Relaxed structures: GaAs0.9375Sb0.0625/GaAs0.3125P0.6875 on AlAs(001)

Each layer is strained to the substrate's lattice, and an alloy is one quasirandom cell.

Bulk GaAs0.3125P0.6875, strained in its (001) plane (5 As, 16 Ga and 11 P atoms), relaxed in r2SCAN+rVV10:
32
Lattice="8.0115 0 0 0 8.0115 0 0 0 10.7063" pbc="T T T"
Ga 4.056 -0.001 0.622
Ga 7.959 0.006 0.635
Ga 4.008 4.006 0.644
Ga 8.009 4 0.652
As 2.01 0.006 1.974
P 6 0.006 1.975
P 2.01 3.998 1.967
P 6.001 3.999 1.968
Ga 2.049 2.048 3.342
Ga 5.965 2 3.296
Ga 2.006 5.961 3.31
Ga 6.005 6.011 3.262
P 4.022 2.005 4.682
As 7.998 2.003 4.68
As 4.021 6.008 4.688
As 7.996 6.008 4.685
Ga 4.058 3.96 6.037
Ga 4.009 0.046 6.058
Ga 8.01 0.004 6.096
Ga 7.959 4.002 6.071
P 2.011 0.009 7.394
P 6.002 0.008 7.396
As 2.01 3.998 7.397
P 6.002 3.998 7.402
Ga 6.009 2.006 8.714
Ga 6.002 6.006 8.703
Ga 2.009 6.054 8.745
Ga 2.003 1.958 8.758
P 4.02 2.001 10.038
P 7.997 2 10.039
P 4.019 6.01 10.036
P 7.998 6.011 10.036

A superlattice of the two layers (32 As, 48 Ga, 15 P and 1 Sb atoms), relaxed in r2SCAN:
96
Lattice="8.0115 0 0 0 8.0115 0 0 0 33.1433" pbc="T T T"
Ga 0.001 0.001 0.748
Ga 4.006 0.045 0.709
Ga 4.016 3.961 0.73
Ga 8.002 4.004 0.768
As 2.016 0.005 2.141
As 5.997 0.005 2.141
As 2.016 4.001 2.147
As 5.997 4.001 2.164
Ga 2.012 2.002 3.555
Ga 6 1.998 3.56
Ga 2.016 6.009 3.554
Ga 5.997 6.013 3.559
As 0.001 2 4.937
As 4.005 2.001 4.98
As 0.001 6.01 4.959
As 4.005 6.011 4.984
Ga 0.001 0.019 6.355
Ga 4.005 0.001 6.394
Ga 0 3.986 6.352
Ga 4.005 4.004 6.392
As 1.983 0.019 7.783
As 6.028 0.019 7.783
As 1.983 3.987 7.782
As 6.028 3.987 7.782
Ga 1.914 6.01 9.149
Ga 1.998 2.002 9.234
Ga 6.013 2.003 9.236
Ga 6.096 6.009 9.151
As 0.001 6.011 10.647
As 0.001 2.001 10.653
As 4.004 2.001 10.657
Sb 4.004 6.011 10.651
Ga -0.001 0.003 12.073
Ga 4.001 3.92 12.15
Ga 0.003 4.003 12.065
Ga 4.005 0.087 12.159
As 1.98 0.018 13.528
As 6.03 0.019 13.527
As 1.98 3.988 13.524
As 6.029 3.988 13.504
Ga 6.034 2.016 14.939
Ga 1.997 6.007 14.921
Ga 6.013 5.997 14.906
Ga 1.976 2.005 14.953
As 4.012 2.013 16.318
As 4.012 5.998 16.313
As 8.003 5.998 16.341
As 8.003 2.014 16.369
Ga 7.966 0.001 17.74
Ga 4.009 4.007 17.748
Ga 4.048 8.01 17.706
Ga 8.009 4.005 17.784
As 2.015 0.002 19.081
P 5.994 0.004 19.065
P 2.017 4 19.083
P 5.995 4.002 19.083
Ga 2.052 2.047 20.45
Ga 5.961 1.996 20.401
Ga 2.011 5.96 20.423
Ga 6.001 6.016 20.372
P 4.022 2.002 21.792
As 7.998 2.002 21.781
As 4.022 6.009 21.801
As 7.996 6.009 21.789
Ga 4.06 3.959 23.144
Ga 4.009 0.046 23.168
Ga 8.009 0.004 23.196
Ga 7.956 4.001 23.175
P 2.008 0.009 24.499
P 6.004 0.009 24.5
As 2.009 3.999 24.502
P 6.002 3.996 24.508
Ga 6.01 2.005 25.821
Ga 6.003 6.007 25.806
Ga 2.009 6.056 25.849
Ga 2.002 1.958 25.861
P 4.02 1.999 27.141
P 7.998 1.999 27.146
P 4.02 6.013 27.138
P 7.997 6.012 27.142
Ga 4.06 0 28.438
Ga 7.957 0.006 28.45
Ga 4.009 4.006 28.449
Ga 8.008 3.999 28.463
As 2.01 0.005 29.785
P 6.001 0.007 29.802
P 2.012 3.999 29.772
P 6 3.999 29.777
Ga 5.964 2.011 31.12
Ga 2.05 2.051 31.146
Ga 2.012 5.958 31.117
Ga 6.003 6.001 31.085
P 4.013 2.015 32.499
As 8.007 2.014 32.5
As 4.015 5.997 32.505
As 8.005 5.997 32.5
